Relaxed point defects in Ag2CuPO4 (P1)

Each is one defect in a periodic cell, named by the atoms that it adds and removes. Nearby atoms may have rearranged, and its site needn't be the most stable one. Unless it was free, the lattice is the bulk crystal's, which may come from another functional.

Ta in place of one Cu atom (Ag16Cu7O32P8Ta, charge +2), loosely relaxed in r2SCAN:
64
Lattice="9.8857 0.0008 -0.0647 -1.211 -5.6111 8.4261 -4.6659 -4.2272 -8.3201" pbc="T T T"
Ag 2.415 -4.244 -6.178
Ag -2.698 -4.464 -5.711
O 0.466 -3.023 -5.401
O -1.041 -5.86 -5.287
O 5.319 -3.288 -5.301
O 3.851 -5.855 -5.249
Ag 2.029 -7.004 -4.146
Cu -0.442 -3.945 -4.055
Ag 7.536 -2.151 -4.133
Cu 4.333 -3.954 -3.883
O 1.315 -4.974 -3.269
O -3.785 -5.248 -3.204
O -1.365 -4.63 -2.599
Ag 4.254 -6.715 -2.384
Ag -0.288 -6.836 -2.346
O 3.457 -4.026 -2.25
Ag 4.934 -1.987 -2.176
P -2.821 -4.778 -2.114
Ag -0.202 -2.043 -2.142
P 2.038 -4.586 -1.969
O 6.557 -3.608 -1.387
O -4.114 -8.453 -1.295
O -2.592 -6.061 -1.169
O 1.238 -3.569 -1.15
O 7.827 -0.953 -1.208
O 0.626 -8.599 -1.148
O 2.334 -5.873 -1.123
O 2.896 -0.833 -0.983
Ag 4.539 -5.075 0.013
Ag -0.433 -4.795 -0.006
Ag 4.984 -0.033 0.004
Ta -3.522 -7.224 0.065
Cu 6.806 -1.934 0.074
Ag 9.663 -0.284 0.082
Cu 1.313 -6.736 0.202
Cu 1.826 -1.847 0.21
O -1.931 -7.73 1.011
O 3.42 -3.202 1.014
O 2.69 -8.25 1.103
O -1.586 -3.208 1.169
O 5.119 -7.742 1.351
O 5.567 -1.937 1.505
Ag 6.647 -4.866 1.697
O 0.641 -2.105 1.661
O 0.253 -6.764 1.789
Ag 1.874 -4.758 1.962
P 3.726 -7.783 2.122
P 4.338 -2.629 2.109
P -1.064 -7.316 2.298
P -0.652 -2.676 2.276
O 3.388 -6.475 2.787
O 4.89 -3.804 2.992
O -1.922 -6.361 3.101
O -0.146 -3.863 3.161
Ag 1.511 -7.582 4.125
Ag 1.887 -2.937 4.199
Cu 3.788 -4.698 4.258
Cu -1.315 -4.62 4.43
O 5.237 -5.98 5.21
O 0.23 -6.078 5.362
O 2.517 -4.972 5.651
O 7.379 -4.707 5.798
P 1.26 -5.495 6.31
P 6.112 -5.373 6.333

Ta in place of one Cu atom (Ag16Cu7O32P8Ta, charge +3, atomic moments summing to 0.8 μB), loosely relaxed in r2SCAN:
64
Lattice="9.8857 0.0008 -0.0647 -1.211 -5.6111 8.4261 -4.6659 -4.2272 -8.3201" pbc="T T T"
Ag 2.401 -4.265 -6.166
Ag -2.68 -4.461 -5.715
O 0.461 -3.029 -5.36
O -1.009 -5.864 -5.291
O 3.891 -5.848 -5.265
O 5.39 -3.214 -5.31
Ag 2.04 -6.999 -4.18
Ag 7.54 -2.167 -4.092
Cu -0.449 -3.962 -4.006
Cu 4.397 -3.982 -3.919
O 1.329 -4.989 -3.271
O -3.763 -5.301 -3.158
O -1.389 -4.599 -2.528
Ag -0.282 -6.846 -2.385
Ag 4.259 -6.729 -2.429
O 3.497 -4.089 -2.292
Ag 4.958 -1.986 -2.219
P -2.83 -4.814 -2.052
Ag -0.148 -2.039 -2.094
P 2.072 -4.623 -1.978
O 6.485 -3.684 -1.297
O 0.651 -8.601 -1.164
O -4.135 -8.509 -1.202
O 1.298 -3.593 -1.153
O 7.858 -0.956 -1.239
O -2.577 -6.077 -1.075
O 2.372 -5.916 -1.144
O 2.947 -0.88 -1.044
Ag 4.593 -4.868 -0.082
Ag -0.383 -4.791 0
Ag 5.014 -0.039 -0.021
Ta -3.576 -7.227 0.084
Cu 1.299 -6.788 0.147
Cu 6.835 -1.892 0.061
Ag 9.669 -0.251 0.119
Cu 1.856 -1.819 0.193
O 3.417 -3.163 0.99
O 2.673 -8.253 1.139
O -2.049 -7.867 1.056
O -1.559 -3.181 1.13
O 4.993 -7.367 1.371
O 5.608 -1.984 1.498
O 0.668 -2.089 1.633
O 0.139 -6.807 1.66
Ag 6.732 -4.747 1.847
Ag 1.867 -4.774 1.908
P 4.351 -2.635 2.094
P 3.659 -7.712 2.169
P -1.111 -7.37 2.281
P -0.623 -2.669 2.25
O 3.167 -6.503 2.923
O 4.868 -3.853 2.949
O -1.973 -6.391 3.055
O -0.132 -3.874 3.119
Ag 1.404 -7.712 4.23
Ag 1.898 -2.939 4.159
Cu 3.774 -4.718 4.25
Cu -1.298 -4.627 4.398
O 5.239 -5.976 5.195
O 0.226 -6.04 5.351
O 2.494 -4.881 5.672
O 7.385 -4.698 5.753
P 1.27 -5.497 6.305
P 6.132 -5.371 6.308

Au in place of one Cu atom (Ag16AuCu7O32P8), loosely relaxed in r2SCAN:
64
Lattice="9.8857 0.0008 -0.0647 -1.211 -5.6111 8.4261 -4.6659 -4.2272 -8.3201" pbc="T T T"
Ag 2.515 -4.191 -6.413
Ag -2.432 -4.1 -6.405
O 5.534 -3.083 -5.36
O -1.187 -5.775 -5.345
O 3.764 -5.844 -5.276
O 0.657 -3.144 -5.238
Ag 2.604 -2.294 -4.171
Ag -2.365 -2.161 -4.181
Cu 4.483 -4.064 -4.074
Cu -0.517 -4.036 -4.024
O -3.878 -5.373 -3.037
O 0.963 -5.352 -3.045
O -1.827 -3.947 -2.657
O 3.196 -4.181 -2.638
Ag 4.251 -6.774 -2.348
Ag 5.068 -2.073 -2.31
Ag -0.055 -1.999 -2.249
Ag -0.685 -7.06 -2.006
P -2.959 -4.723 -1.971
P 1.913 -4.74 -1.997
O -3.394 -8.319 -1.752
O 0.882 -8.584 -1.22
O 1.195 -3.658 -1.179
O 6.081 -3.734 -1.186
O 7.788 -1.074 -1.25
O 2.42 -5.878 -1.043
O -2.348 -5.778 -1.032
O 2.801 -0.886 -0.975
Au -4.184 -7.591 -0.038
Ag 4.461 -4.902 -0.018
Ag -0.478 -4.897 0.09
Cu 6.728 -1.924 0.071
Cu 1.331 -6.751 0.219
Cu 1.705 -1.874 0.171
O -1.921 -8.245 1.143
O 2.819 -8.137 1.118
O 3.27 -3.202 1.077
O 8.177 -3.234 1.116
O 5.471 -1.986 1.487
O 4.937 -6.76 1.587
O 0.506 -2.05 1.595
O 0.199 -6.958 1.684
Ag 6.709 -4.9 2.101
Ag 1.735 -4.796 2.051
P 4.218 -2.585 2.123
P -1.07 -7.606 2.246
P 3.72 -7.535 2.207
P -0.74 -2.659 2.235
O 4.764 -3.737 3.048
O -1.874 -6.581 3.055
O 2.981 -6.526 3.07
O -0.202 -3.831 3.131
Ag 6.705 -2.868 4.198
Cu 3.823 -4.74 4.302
Ag 1.917 -2.909 4.262
Cu -1.2 -4.664 4.481
O 5.614 -5.764 5.002
O 0.413 -6.035 5.237
O 2.909 -5.649 5.632
O 7.772 -4.925 6.022
P 1.484 -5.582 6.223
P 6.324 -5.408 6.307
Ag 3.833 -5.607 8.297
Ag 8.652 -5.604 8.327

Pt in place of one Cu atom (Ag16Cu7O32P8Pt, charge +1), loosely relaxed in r2SCAN:
64
Lattice="9.8857 0.0008 -0.0647 -1.211 -5.6111 8.4261 -4.6659 -4.2272 -8.3201" pbc="T T T"
Ag -2.458 -4.15 -6.469
Ag 2.524 -4.177 -6.413
O -1.222 -5.767 -5.385
O 5.492 -3.114 -5.354
O 3.758 -5.829 -5.291
O 0.664 -3.108 -5.319
Ag -2.365 -2.163 -4.229
Ag 2.081 -7.056 -4.072
Cu -0.497 -4.081 -4.113
Cu 4.428 -4.127 -4.081
Ag 2.578 -2.226 -4.15
O 0.902 -5.329 -3.063
O -3.953 -5.399 -3.033
O -1.9 -3.945 -2.792
O 3.093 -4.085 -2.664
Ag 5.104 -2.074 -2.306
Ag -0.053 -1.997 -2.285
Ag 4.332 -6.863 -2.103
Ag -0.716 -7.107 -2.014
P -2.987 -4.719 -2.023
P 1.855 -4.722 -2.012
O -3.117 -8.387 -1.523
O 0.817 -8.628 -1.16
O 6.076 -3.729 -1.212
O 7.881 -1.041 -1.227
O 2.397 -5.877 -1.101
O -2.325 -5.741 -1.093
O 1.113 -3.687 -1.144
O 2.913 -1.051 -0.997
Ag -5.82 -9.727 -0.017
Ag 4.523 -4.98 0.036
Ag 5.03 -0.041 -0.041
Pt -4.032 -7.636 0.095
Ag -0.501 -4.927 0.102
Cu 1.703 -1.925 0.119
Cu 6.8 -1.94 0.067
Cu 1.353 -6.806 0.185
O -1.913 -8.125 1.074
O 2.808 -8.139 1.083
O 8.148 -3.257 1.138
O 3.288 -3.247 1.067
O 5.451 -1.97 1.448
O 0.445 -2.005 1.507
O 4.931 -6.794 1.612
O 0.169 -6.827 1.664
Ag 1.755 -4.789 2.043
P 4.214 -2.584 2.109
P 3.701 -7.564 2.206
P -1.078 -7.532 2.222
Ag 6.685 -4.883 2.16
P -0.745 -2.642 2.213
O 2.93 -6.558 3.043
O -1.874 -6.56 3.097
O -0.163 -3.784 3.117
O 4.77 -3.697 3.069
Cu 3.816 -4.75 4.283
Ag 1.893 -2.934 4.288
Cu -1.158 -4.591 4.496
O 5.583 -5.796 5.045
O 0.369 -5.94 5.382
O 2.907 -5.752 5.562
O 7.702 -4.793 5.997
P 1.555 -5.622 6.299
P 6.309 -5.395 6.329

Pt in place of one Cu atom (Ag16Cu7O32P8Pt, charge -1), loosely relaxed in r2SCAN:
64
Lattice="9.8857 0.0008 -0.0647 -1.211 -5.6111 8.4261 -4.6659 -4.2272 -8.3201" pbc="T T T"
Ag -2.349 -4.018 -6.57
Ag 2.493 -4.217 -6.365
O -1.236 -5.725 -5.429
O 3.728 -5.884 -5.282
O 5.498 -3.151 -5.328
O 0.679 -3.094 -5.226
Cu 4.439 -4.121 -4.071
Cu -0.54 -3.995 -4.059
Ag 2.575 -2.284 -4.007
O 0.901 -5.37 -3.106
O -3.875 -5.39 -3.032
O 3.169 -4.274 -2.659
O -1.901 -3.846 -2.743
Ag 5.053 -2.061 -2.358
Ag -0.059 -1.966 -2.265
Ag 4.275 -6.89 -2.23
P 1.857 -4.79 -2.052
P -2.968 -4.667 -2.01
Ag -0.721 -7.111 -1.93
O -3.267 -8.298 -1.546
O 0.858 -8.621 -1.199
O 1.178 -3.67 -1.244
O 6.051 -3.713 -1.21
O 7.799 -1.091 -1.229
O 2.321 -5.933 -1.096
O -2.266 -5.658 -1.067
O 2.865 -0.957 -0.973
Ag 4.03 -9.719 -0.059
Ag 4.399 -4.998 -0.045
Ag 5.017 -0.009 -0.038
Pt -4.17 -7.56 0.1
Ag -0.378 -4.856 0.081
Cu 1.672 -1.867 0.147
Cu 6.722 -1.926 0.075
Cu 1.361 -6.747 0.287
O -1.712 -8.044 1.081
O 8.16 -3.259 1.104
O 3.282 -3.246 1.074
O 2.728 -8.173 1.207
Ag 6.875 -5.249 1.371
O 5.455 -1.992 1.473
O 0.462 -2.041 1.563
O 4.834 -6.785 1.672
O 0.346 -6.821 1.865
Ag 1.807 -4.787 2.129
P 4.202 -2.58 2.12
P -0.757 -2.675 2.219
P 3.652 -7.588 2.288
P -0.96 -7.499 2.288
O -1.812 -6.497 3.089
O -0.196 -3.83 3.114
O 4.749 -3.677 3.088
O 2.932 -6.598 3.19
Ag -3.583 -7.72 4.064
Ag 6.71 -2.947 4.191
Cu 3.812 -4.707 4.31
Ag 1.918 -2.893 4.286
Cu -1.2 -4.667 4.466
O 5.527 -5.832 5.044
O 0.418 -5.926 5.335
O 2.926 -5.617 5.666
O 7.714 -4.964 5.968
P 1.526 -5.536 6.314
P 6.283 -5.446 6.314

Pt in place of one Cu atom (Ag16Cu7O32P8Pt, atomic moments summing to 1 μB), loosely relaxed in r2SCAN:
64
Lattice="9.8857 0.0008 -0.0647 -1.211 -5.6111 8.4261 -4.6659 -4.2272 -8.3201" pbc="T T T"
Ag -2.436 -4.124 -6.511
Ag 2.525 -4.176 -6.421
O -1.215 -5.756 -5.399
O 5.485 -3.111 -5.351
O 3.75 -5.833 -5.297
O 0.672 -3.111 -5.287
Ag -2.389 -2.179 -4.261
Ag 2.079 -7.069 -4.072
Cu -0.511 -4.051 -4.091
Cu 4.426 -4.107 -4.073
Ag 2.583 -2.231 -4.14
O 0.914 -5.334 -3.069
O -3.922 -5.383 -3.046
O -1.879 -3.931 -2.749
O 3.114 -4.115 -2.647
Ag 5.084 -2.086 -2.304
Ag -0.058 -1.987 -2.299
Ag 4.319 -6.851 -2.139
Ag -0.709 -7.104 -2.006
P -2.978 -4.714 -2.012
P 1.859 -4.728 -2.011
O -3.14 -8.379 -1.54
O 0.819 -8.632 -1.192
O 1.117 -3.677 -1.163
O 6.081 -3.734 -1.199
O 7.848 -1.061 -1.238
O 2.381 -5.877 -1.088
O -2.324 -5.749 -1.088
O 2.898 -1.045 -1.012
Ag -5.826 -9.727 -0.035
Ag 4.514 -4.988 0.025
Ag 5.012 -0.035 -0.045
Pt -4.066 -7.625 0.073
Ag -0.501 -4.932 0.104
Cu 1.689 -1.924 0.111
Cu 6.775 -1.928 0.071
Cu 1.349 -6.785 0.211
O -1.858 -8.111 1.084
O 2.793 -8.137 1.105
O 8.153 -3.267 1.138
O 3.295 -3.244 1.064
O 0.454 -2.018 1.52
O 5.471 -1.995 1.468
O 4.927 -6.795 1.618
O 0.22 -6.832 1.728
Ag 1.758 -4.779 2.047
Ag 6.681 -4.899 2.145
P 4.216 -2.585 2.11
P 3.696 -7.559 2.212
P -1.046 -7.532 2.244
P -0.747 -2.646 2.215
O -1.859 -6.558 3.106
O 2.946 -6.543 3.057
O -0.166 -3.784 3.126
O 4.76 -3.698 3.078
Cu 3.811 -4.743 4.292
Ag 1.898 -2.924 4.287
Cu -1.168 -4.592 4.491
O 5.569 -5.816 5.027
O 0.376 -5.932 5.354
O 2.907 -5.739 5.57
O 7.703 -4.85 5.981
P 1.547 -5.612 6.288
P 6.297 -5.416 6.311

Mo in place of one Cu atom (Ag16Cu7MoO32P8, charge +3), loosely relaxed in r2SCAN:
64
Lattice="9.8857 0.0008 -0.0647 -1.211 -5.6111 8.4261 -4.6659 -4.2272 -8.3201" pbc="T T T"
Ag 2.372 -4.233 -6.187
Ag -2.678 -4.485 -5.705
O 0.444 -3.022 -5.353
O -1.012 -5.876 -5.302
O 3.862 -5.833 -5.297
O 5.362 -3.264 -5.349
Ag 2.039 -6.977 -4.19
Ag 7.518 -2.155 -4.125
Cu -0.485 -3.973 -4.022
Cu 4.347 -3.99 -3.955
O 1.274 -5.006 -3.238
O -3.831 -5.323 -3.135
O -1.446 -4.616 -2.548
Ag -0.275 -6.838 -2.366
Ag 4.188 -6.783 -2.352
O 3.441 -4.019 -2.332
Ag -0.163 -2.024 -2.161
Ag 4.944 -2.013 -2.21
P -2.881 -4.825 -2.053
P 2.044 -4.582 -1.977
O -4.167 -8.409 -1.312
O 6.449 -3.718 -1.265
O 0.641 -8.606 -1.169
O 1.256 -3.559 -1.156
O 7.82 -0.984 -1.25
O -2.59 -6.118 -1.094
O 2.381 -5.851 -1.108
O 2.895 -0.786 -0.998
Mo -3.516 -7.27 0.041
Ag 4.542 -5.001 -0.01
Ag -0.406 -4.792 -0.017
Ag 4.984 -0.043 -0.027
Cu 6.811 -1.898 0.066
Ag 9.649 -0.306 0.073
Cu 1.298 -6.771 0.159
Cu 1.843 -1.823 0.189
O -1.974 -7.846 1.013
O 3.426 -3.19 0.983
O 2.705 -8.255 1.062
O -1.575 -3.196 1.123
O 5.12 -7.676 1.268
O 5.611 -1.993 1.505
O 0.656 -2.107 1.632
O 0.19 -6.808 1.72
Ag 6.705 -4.794 1.801
Ag 1.849 -4.765 1.94
P 3.728 -7.771 2.08
P 4.353 -2.65 2.089
P -0.647 -2.669 2.241
P -1.104 -7.358 2.28
O 3.385 -6.468 2.743
O -1.976 -6.384 3.049
O 4.875 -3.855 2.956
O -0.162 -3.863 3.129
Ag 1.501 -7.588 4.117
Cu 3.77 -4.703 4.248
Ag 1.884 -2.927 4.153
Cu -1.334 -4.632 4.38
O 5.203 -5.992 5.196
O 0.242 -6.042 5.329
O 2.506 -4.89 5.662
O 7.367 -4.738 5.745
P 1.256 -5.459 6.291
P 6.104 -5.389 6.304

Mo in place of one Cu atom (Ag16Cu7MoO32P8, charge +1, atomic moments summing to 1.9 μB), loosely relaxed in r2SCAN:
64
Lattice="9.8857 0.0008 -0.0647 -1.211 -5.6111 8.4261 -4.6659 -4.2272 -8.3201" pbc="T T T"
Ag 2.405 -4.242 -6.204
Ag -2.704 -4.407 -5.765
O 0.437 -3.046 -5.431
O -1.027 -5.839 -5.308
O 3.86 -5.844 -5.288
O 5.322 -3.225 -5.242
Ag 2.06 -7.03 -4.144
Cu -0.461 -3.969 -4.072
Ag -2.309 -2.157 -4.105
Ag 2.499 -2.174 -4.142
Cu 4.36 -4.016 -3.856
O 1.329 -4.969 -3.345
O -3.785 -5.29 -3.206
O -1.377 -4.665 -2.621
Ag -0.385 -6.893 -2.323
Ag 4.307 -6.833 -2.253
O 3.443 -4.096 -2.239
Ag -0.138 -2.053 -2.153
Ag 4.949 -2.009 -2.165
P -2.82 -4.868 -2.088
P 2.014 -4.652 -2.008
O 6.562 -3.651 -1.405
O 0.712 -8.605 -1.202
O -4.053 -8.528 -1.167
O 2.272 -5.976 -1.224
O 1.215 -3.657 -1.162
O 7.9 -0.949 -1.213
O -2.562 -6.103 -1.142
O 2.952 -0.96 -1.086
Ag 4.556 -4.881 -0.089
Ag -0.518 -4.879 -0.017
Cu 6.82 -1.905 0.041
Ag 9.831 -0.059 -0.037
Ag 5.013 -0.029 -0.036
Cu 1.275 -6.778 0.14
Mo -3.706 -7.086 0.24
Cu 1.841 -1.822 0.172
O -1.966 -7.958 0.887
O 3.393 -3.158 1.007
O 2.717 -8.24 1.147
O -1.532 -3.12 1.068
O 5.597 -1.993 1.491
O 4.976 -7.242 1.635
O 0.67 -2.023 1.632
O 0.169 -6.833 1.657
Ag 6.706 -4.744 1.656
Ag 1.857 -4.784 1.878
P -1.146 -7.424 2.127
P 4.337 -2.626 2.102
P -0.625 -2.624 2.209
P 3.612 -7.694 2.26
O -2.016 -6.434 2.895
O 2.996 -6.548 3.035
O 4.858 -3.825 2.974
O -0.139 -3.851 3.054
Ag 1.868 -2.963 4.193
Cu 3.773 -4.714 4.251
Cu -1.258 -4.644 4.342
O 5.274 -6.013 5.191
O 0.263 -5.995 5.351
O 2.569 -4.947 5.696
O 7.437 -4.765 5.713
P 1.298 -5.464 6.345
P 6.168 -5.401 6.292

Mo in place of one Cu atom (Ag16Cu7MoO32P8, charge +2, atomic moments summing to 1 μB), loosely relaxed in r2SCAN:
64
Lattice="9.8857 0.0008 -0.0647 -1.211 -5.6111 8.4261 -4.6659 -4.2272 -8.3201" pbc="T T T"
Ag 0.308 -4.236 -8.31
Ag 2.422 -4.211 -6.223
Ag -2.663 -4.409 -5.859
O -1.078 -5.892 -5.363
O 0.395 -3.107 -5.43
O 3.839 -5.849 -5.335
O 5.296 -3.281 -5.336
Ag 2.043 -6.986 -4.183
Ag 7.551 -2.115 -4.182
Cu -0.522 -3.979 -4.062
Cu 4.295 -3.965 -3.94
O 1.23 -5.018 -3.28
O -3.885 -5.387 -3.048
O -1.492 -4.639 -2.624
Ag -0.339 -6.846 -2.343
Ag 4.191 -6.799 -2.301
O 3.386 -4.045 -2.337
Ag -0.224 -2.061 -2.154
Ag 4.905 -1.995 -2.209
P -2.901 -4.806 -2.028
P 1.987 -4.609 -2.008
O 6.46 -3.595 -1.371
O 0.652 -8.592 -1.165
O -4.178 -8.538 -1.25
O 2.303 -5.89 -1.159
O 1.194 -3.597 -1.177
O 7.844 -0.948 -1.209
O -2.535 -5.958 -0.953
O 2.918 -0.903 -1.045
Mo -3.628 -7.236 0.005
Ag 4.511 -5.075 0.021
Ag -0.423 -4.894 0.009
Cu 6.802 -1.888 0.068
Ag 9.695 -0.261 0.095
Cu 1.346 -6.783 0.195
Cu 1.827 -1.882 0.166
O 2.993 -8.095 0.938
O -1.905 -7.791 0.915
O 3.423 -3.254 0.964
O -1.571 -3.223 1.097
O 5.578 -2.003 1.486
O 5.375 -7.538 1.642
O 0.651 -2.123 1.619
O 0.307 -6.948 1.773
Ag 6.704 -4.79 1.869
Ag 1.824 -4.79 1.962
P 3.86 -7.697 2.127
P 4.327 -2.669 2.068
P -1.088 -7.416 2.203
P -0.656 -2.685 2.216
O 3.373 -6.458 2.84
O -1.879 -6.398 3.006
O 4.857 -3.84 2.976
O -0.164 -3.865 3.12
Ag 1.469 -7.579 4.044
Ag 1.883 -2.888 4.156
Cu 3.755 -4.707 4.258
Cu -1.326 -4.644 4.377
O 5.226 -5.989 5.213
O 0.221 -6.09 5.33
O 2.477 -4.926 5.657
O 7.382 -4.732 5.75
P 1.246 -5.528 6.294
P 6.118 -5.378 6.318

Fe in place of one Cu atom (Ag16Cu7FeO32P8, charge +1, atomic moments summing to 3.9 μB), loosely relaxed in r2SCAN:
64
Lattice="9.8857 0.0008 -0.0647 -1.211 -5.6111 8.4261 -4.6659 -4.2272 -8.3201" pbc="T T T"
Ag 2.505 -4.153 -6.352
Ag -2.468 -4.243 -6.204
O 3.861 -5.815 -5.36
O 5.571 -3.1 -5.38
O -1.063 -5.843 -5.322
O 0.565 -3.11 -5.311
Ag 2.093 -7.012 -4.179
Cu 4.471 -3.984 -4.086
Ag -2.34 -2.147 -4.107
Cu -0.507 -3.99 -4.012
O -3.888 -5.349 -3.061
O 1.078 -5.238 -3.124
O 3.289 -4.091 -2.609
O -1.658 -4.241 -2.532
Ag 4.308 -6.865 -2.345
Ag -0.459 -6.915 -2.23
Ag 4.915 -2.057 -2.196
Ag -0.092 -2.015 -2.185
P -2.953 -4.822 -1.951
P 2.003 -4.688 -2.017
O -4.211 -8.579 -1.192
O 1.262 -3.647 -1.17
O 7.876 -1.011 -1.207
O 0.742 -8.627 -1.129
O -2.473 -6.028 -1.057
O 2.484 -5.884 -1.113
O 6.202 -3.797 -1.137
O 2.928 -0.952 -1.135
Ag 4.517 -4.98 0.014
Ag -0.438 -4.9 -0.007
Ag 9.826 -0.087 -0.024
Ag 4.958 -0.041 -0.04
Fe -3.532 -7.235 0.071
Cu 1.362 -6.79 0.139
Cu 1.84 -1.863 0.121
Cu 6.794 -1.892 0.074
O 3.376 -3.191 1.02
O -2.058 -8.117 1.116
O 2.867 -8.147 1.077
O -1.578 -3.206 1.085
O 5.059 -6.938 1.44
O 5.59 -2.036 1.516
O 0.149 -6.953 1.593
O 0.646 -2.068 1.568
Ag 1.795 -4.803 1.962
Ag 6.764 -4.781 2.011
P 3.815 -7.555 2.136
P 4.315 -2.647 2.111
P -1.119 -7.534 2.213
P -0.639 -2.647 2.177
O -1.887 -6.497 3.035
O 3.114 -6.496 2.985
O 4.816 -3.847 2.996
O -0.147 -3.831 3.082
Ag 1.423 -7.725 4.2
Ag 1.887 -2.837 4.159
Cu -1.282 -4.675 4.34
Cu 3.715 -4.698 4.291
O 5.209 -6.011 5.246
O 0.265 -6.024 5.274
O 2.484 -4.836 5.721
O 7.412 -4.816 5.72
P 1.222 -5.446 6.321
P 6.148 -5.432 6.329

Fe in place of one Cu atom (Ag16Cu7FeO32P8, charge +3, atomic moments summing to 3.8 μB), loosely relaxed in r2SCAN:
64
Lattice="9.8857 0.0008 -0.0647 -1.211 -5.6111 8.4261 -4.6659 -4.2272 -8.3201" pbc="T T T"
Ag 2.526 -4.14 -6.341
Ag -2.509 -4.32 -6.095
O 5.598 -3.064 -5.433
O -1.077 -5.872 -5.276
O 3.849 -5.815 -5.341
O 0.559 -3.126 -5.338
Ag 2.123 -6.991 -4.167
Cu 4.487 -4.013 -4.144
Ag -2.334 -2.16 -4.074
Cu -0.507 -4.021 -4.006
O 1.051 -5.248 -3.108
O -3.928 -5.385 -3.019
O 3.253 -4.047 -2.674
O -1.699 -4.261 -2.514
Ag 4.306 -6.898 -2.31
Ag 4.924 -2.07 -2.266
Ag -0.431 -6.903 -2.209
Ag -0.081 -2.035 -2.182
P 2.005 -4.678 -2.033
P -2.999 -4.816 -1.929
O 1.266 -3.652 -1.158
O 2.99 -0.968 -1.154
O 7.899 -1.008 -1.226
O 0.719 -8.655 -1.094
O -4.133 -8.601 -1.076
O 2.515 -5.867 -1.131
O 6.151 -3.786 -1.12
O -2.553 -6.01 -0.969
Ag -0.416 -4.88 -0.001
Ag 4.494 -4.936 0.011
Ag -0.052 -0.105 0.041
Ag 5.008 -0.072 -0.031
Fe -3.457 -7.287 0.118
Cu 1.371 -6.812 0.097
Cu 6.836 -1.967 0.06
Cu 1.874 -1.921 0.092
O 2.863 -8.13 1.042
O -2.083 -8.134 1.102
O -1.604 -3.202 1.098
O 3.34 -3.206 1.058
O 5.049 -6.896 1.327
O 0.104 -6.936 1.539
O 0.599 -2.008 1.519
O 5.52 -1.957 1.457
Ag 1.772 -4.815 1.97
P 3.818 -7.534 2.088
Ag 6.784 -4.777 2.056
P 4.308 -2.64 2.115
P -1.123 -7.54 2.212
P -0.645 -2.631 2.174
O 3.143 -6.471 2.949
O -1.911 -6.52 3.035
O 4.865 -3.827 2.981
O -0.127 -3.813 3.066
Ag 1.43 -7.696 4.2
Ag 1.905 -2.846 4.186
Cu -1.248 -4.706 4.336
Cu 3.77 -4.729 4.281
O 0.251 -5.977 5.322
O 5.194 -6.007 5.254
O 2.472 -4.771 5.7
O 7.367 -4.75 5.693
P 1.264 -5.449 6.34
P 6.145 -5.427 6.331

Fe in place of one Cu atom (Ag16Cu7FeO32P8, charge -1, atomic moments summing to 3.9 μB), loosely relaxed in r2SCAN:
64
Lattice="9.8857 0.0008 -0.0647 -1.211 -5.6111 8.4261 -4.6659 -4.2272 -8.3201" pbc="T T T"
Ag -2.429 -4.174 -6.349
Ag 2.473 -4.168 -6.337
O 0.503 -3.15 -5.385
O -1.135 -5.812 -5.348
O 3.814 -5.834 -5.334
O 5.41 -3.231 -5.257
Ag 7.505 -2.145 -4.25
Cu -0.55 -3.997 -4.083
Cu 4.295 -3.994 -3.988
O -3.916 -5.277 -3.127
O 1.052 -5.253 -3.134
O -1.638 -4.253 -2.591
O 3.232 -4.119 -2.478
Ag -0.099 -2.029 -2.278
Ag 4.881 -1.981 -2.286
Ag -0.54 -6.919 -2.187
Ag 4.342 -6.903 -2.168
P -2.986 -4.726 -2.038
P 1.919 -4.724 -1.977
O 6.223 -3.629 -1.289
O 7.877 -1.003 -1.206
O -4.059 -8.606 -1.12
O 0.766 -8.61 -1.141
O -2.546 -5.924 -1.109
O 2.374 -5.933 -1.086
O 1.146 -3.695 -1.141
O 2.922 -1.059 -1.145
Ag 0.005 -0.052 -0.087
Ag -0.538 -4.96 0.045
Ag 4.474 -5.008 0.047
Ag 4.94 -0.024 -0.034
Fe -3.553 -6.951 0.132
Cu 1.793 -1.919 0.117
Cu 6.764 -1.9 0.06
Cu 1.326 -6.8 0.219
O -1.874 -7.94 0.96
O 3.369 -3.202 1.039
O 2.864 -8.207 1.093
O -1.576 -3.169 1.076
O 5.264 -7.509 1.515
O 5.545 -1.972 1.517
O 0.623 -2.014 1.604
O 0.299 -6.935 1.8
Ag 6.666 -4.862 1.854
Ag 1.807 -4.81 2.015
P 4.292 -2.611 2.12
P 3.861 -7.711 2.151
P -1.079 -7.495 2.203
P -0.657 -2.626 2.184
O 3.356 -6.461 2.856
O -1.859 -6.48 3.039
O 4.824 -3.766 3.042
O -0.154 -3.822 3.072
Ag 1.455 -7.622 4.103
Ag 1.852 -2.846 4.209
Ag 6.775 -2.827 4.162
Cu 3.731 -4.67 4.299
Cu -1.25 -4.661 4.368
O 5.308 -5.941 5.192
O 0.325 -5.977 5.272
O 2.606 -4.965 5.78
O 7.501 -4.805 5.8
P 6.192 -5.41 6.335
P 1.285 -5.478 6.364
